Relaxed surfaces of Sn5In3Li3 (P-42m)

Miller indices refer to the conventional cell with roughly a = 6.7 Å, c = 6.7 Å. A slab's termination, or an adsorbate's site, needn't be the most stable one. Unless it was free, the lattice is the bulk crystal's, which may come from another functional.

A (111) slab (9 In, 9 Li and 15 Sn atoms), relaxed in r2SCAN+rVV10 with the first 11 atoms held:
33
Lattice="9.4105 0 0 4.6964 8.1549 0 0 0 23.9476" pbc="T T F"
Li 0.009 0.005 11.013
Li 4.714 0.005 11.013
Li 2.357 4.083 11.013
Sn 2.345 1.355 12.012
Sn 7.084 1.398 11.952
Sn 4.747 5.441 11.952
Sn 9.378 5.421 11.979
Sn 4.714 2.725 12.935
In 9.419 2.725 12.935
In 7.062 6.803 12.935
In 11.768 6.803 12.935
Li 9.447 2.664 7.111
Li 7.023 6.857 7.111
Li 4.691 2.712 7.376
Sn 7.105 4.107 7.945
Sn 11.738 4.152 7.965
Sn 9.456 8.1 7.965
Sn 14.089 8.144 8.101
In 7.052 1.398 9.049
In 4.731 5.413 9.049
In 2.386 1.38 9.098
Sn 9.399 5.434 9.122
Li 7.193 1.303 14.797
Li 9.421 5.446 14.827
Li 4.719 5.583 14.797
Sn 9.483 2.554 15.877
Sn 4.819 2.786 15.928
Sn 6.946 6.943 15.877
Sn 11.83 6.838 15.956
In 4.689 0.028 16.339
In 2.364 4.049 16.339
In 7.217 4.172 16.438
Sn 14.1 8.151 17.287

A (221) slab (15 In, 15 Li and 25 Sn atoms), relaxed in r2SCAN+rVV10 with the first 22 atoms held:
55
Lattice="9.4194 0 0 4.7097 14.1055 0 0 0 24.8963" pbc="T T F"
Sn 4.71 5.517 10.506
Sn 9.419 5.503 10.544
In 2.355 7.041 11.067
In 7.065 7.041 11.067
Li 9.419 14.094 11.067
Sn 2.335 1.519 11.609
Sn 7.085 1.519 11.609
In 4.71 3.121 12.177
Sn 9.419 3.121 12.177
Li 7.065 10.174 12.177
Li 11.774 10.174 12.177
Sn 4.71 11.783 12.726
Sn 9.419 11.77 12.764
Li 4.71 6.255 13.287
In 7.065 13.307 13.287
In 11.774 13.307 13.287
Sn 7.085 7.785 13.829
Sn 11.754 7.785 13.829
Li 2.355 2.335 14.397
Li 7.065 2.335 14.397
In 4.71 9.388 14.397
Sn 9.419 9.388 14.397
Sn 2.373 3.026 6.775
Sn 7.046 3.026 6.775
Sn 4.71 4.124 7.987
In 9.419 3.98 8.064
Sn 9.419 13.17 8.147
Li 6.952 11.95 8.328
Li 11.886 11.95 8.328
In 2.595 0.907 8.736
In 6.824 0.907 8.736
Li 9.419 7.844 8.756
Sn 7.047 9.27 9.252
Sn 11.792 9.27 9.252
Sn 4.71 13.756 9.335
Li 2.389 3.89 9.826
Li 7.03 3.89 9.826
Sn 4.71 10.848 9.991
In 9.419 10.905 10.009
Sn 4.71 3.851 15.086
Sn 9.419 3.915 15.069
In 2.414 5.423 15.519
In 7.005 5.423 15.519
Li 4.71 12.447 15.65
Li 9.419 6.888 15.982
Sn 7.273 14.056 16.096
Sn 11.566 14.056 16.096
In 9.419 1.254 16.23
Li 6.718 8.191 16.851
Li 12.12 8.191 16.851
In 7.198 11.38 17.039
In 11.641 11.38 17.039
Sn 4.71 1.677 17.071
Sn 9.419 9.586 17.289
Sn 4.71 10.028 17.298
